Relaxed structures: P63/mmc Hf(10-10) on I41/a HfGeO4(001)

3 cells of Hf(10-10) on 2 of HfGeO4(001), with [0001] along [100]; the film is strained by +1.5% and −3.5% in the plane and +0.3% along its normal. The learned potential PET-MAD placed the film on the substrate, for up to three pairs of terminations. DFT then relaxed up to 6 Å on each side of the interface, with the rest of the substrate held and the rest of the film rigid, and the same atoms of each slab alone.

The interface (Ge14Hf44O56), relaxed in r2SCAN+rVV10:
114
Lattice="4.8456 0 0 0 9.6912 0 0 0 44.8" pbc="T T F"
O 1.048 1.24 6.974
O 3.796 3.604 6.974
O 1.048 6.085 6.974
O 3.796 8.45 6.974
Ge 0 4.843 7.693
Ge 0 9.689 7.693
Hf 2.422 2.421 7.949
Hf 2.422 7.267 7.949
O 3.603 0.878 8.643
O 1.244 3.966 8.643
O 3.603 5.724 8.643
O 1.244 8.812 8.643
O 1.32 1.579 9.665
O 3.525 3.266 9.665
O 1.32 6.425 9.665
O 3.525 8.111 9.665
Ge 0 2.422 10.481
Hf 2.423 4.844 10.477
Ge 0 7.268 10.481
Hf 2.423 9.69 10.477
O 4.005 1.115 11.332
O 0.842 3.731 11.332
O 4.005 5.961 11.332
O 0.842 8.576 11.332
O 1.584 1.122 12.246
O 3.261 3.724 12.246
O 1.584 5.968 12.246
O 3.261 8.569 12.246
Hf 0 0 13.11
Ge 2.423 2.423 13.11
Hf 0 4.846 13.11
Ge 2.423 7.268 13.11
O 3.724 1.584 13.973
O 1.122 3.261 13.973
O 3.724 6.43 13.973
O 1.122 8.107 13.973
O 1.122 0.839 14.859
O 3.724 4.007 14.859
O 1.122 5.684 14.859
O 3.724 8.853 14.859
Ge 2.423 0 15.723
Hf 0 2.423 15.723
Ge 2.423 4.846 15.723
Hf 0 7.268 15.723
O 3.261 1.301 16.586
O 1.584 3.545 16.586
O 3.261 6.147 16.586
O 1.584 8.39 16.586
O 0.839 1.301 17.473
O 4.007 3.545 17.473
O 0.839 6.147 17.473
O 4.007 8.39 17.473
Ge 0 0 18.336
Hf 2.423 2.423 18.336
Ge 0 4.846 18.336
Hf 2.423 7.268 18.336
O 3.566 0.852 19.213
O 1.282 4.006 19.227
O 3.539 5.678 19.189
O 1.303 8.858 19.196
O 1.302 1.584 20.076
O 3.566 3.275 20.07
O 1.301 6.434 20.102
O 3.565 8.11 20.058
Ge 4.819 2.385 20.927
Ge 4.831 7.271 20.945
Hf 2.436 4.861 20.96
Hf 2.437 9.681 20.97
O 4.025 5.944 21.769
O 0.895 8.499 21.82
O 3.997 1.134 21.85
O 0.882 3.577 21.926
O 1.57 1.048 22.635
O 3.262 3.739 22.602
O 3.369 8.481 22.658
O 1.573 5.923 22.814
Ge 1.966 2.684 23.398
Hf 0.007 9.679 23.512
Hf 4.658 4.946 23.594
Ge 2.172 7.441 23.648
O 3.682 6.492 24.486
O 3.511 0.857 24.891
O 3.643 3.963 25.14
O 0.072 8.714 25.49
Hf 2.25 9.018 25.801
Hf 2.358 2.398 25.933
Hf 2.355 5.524 25.934
Hf 4.798 7.116 26.741
Hf 4.773 0.81 26.763
Hf 0.042 3.927 26.804
Hf 2.404 0.78 28.647
Hf 2.421 7.258 28.618
Hf 2.425 3.998 28.724
Hf 0.007 2.378 29.633
Hf 0.018 5.641 29.581
Hf 0.015 8.83 29.575
Hf 2.42 2.393 31.459
Hf 2.42 5.623 31.459
Hf 2.42 8.854 31.459
Hf 4.843 0.777 32.361
Hf 4.843 4.008 32.361
Hf 4.843 7.238 32.361
Hf 2.418 0.776 34.202
Hf 2.418 4.007 34.202
Hf 2.418 7.237 34.202
Hf 4.84 2.391 35.142
Hf 4.84 5.621 35.142
Hf 4.84 8.852 35.142
Hf 2.423 2.387 36.939
Hf 2.423 5.618 36.939
Hf 2.423 8.848 36.939
Hf 0.001 0.772 37.861
Hf 0.001 4.003 37.861
Hf 0.001 7.233 37.861

The strained slab of P63/mmc Hf(10-10) alone (Hf30), relaxed in r2SCAN+rVV10:
30
Lattice="4.8456 0 0 0 9.6912 0 0 0 25.6" pbc="T T F"
Hf 2.436 2.403 6.84
Hf 2.436 5.634 6.84
Hf 2.436 8.864 6.841
Hf 0.012 0.789 7.733
Hf 0.012 4.018 7.734
Hf 0.012 7.248 7.733
Hf 2.434 0.788 9.576
Hf 2.434 4.019 9.576
Hf 2.434 7.249 9.575
Hf 0.011 2.403 10.492
Hf 0.011 5.634 10.491
Hf 0.011 8.864 10.491
Hf 2.434 2.404 12.356
Hf 2.434 5.634 12.356
Hf 2.434 8.864 12.356
Hf 0.011 0.788 13.258
Hf 0.011 4.019 13.258
Hf 0.011 7.249 13.258
Hf 2.432 0.787 15.099
Hf 2.432 4.018 15.099
Hf 2.432 7.248 15.099
Hf 0.008 2.402 16.039
Hf 0.008 5.632 16.039
Hf 0.008 8.863 16.039
Hf 2.437 2.398 17.836
Hf 2.437 5.629 17.836
Hf 2.437 8.859 17.836
Hf 0.015 0.783 18.758
Hf 0.015 4.014 18.758
Hf 0.015 7.244 18.758
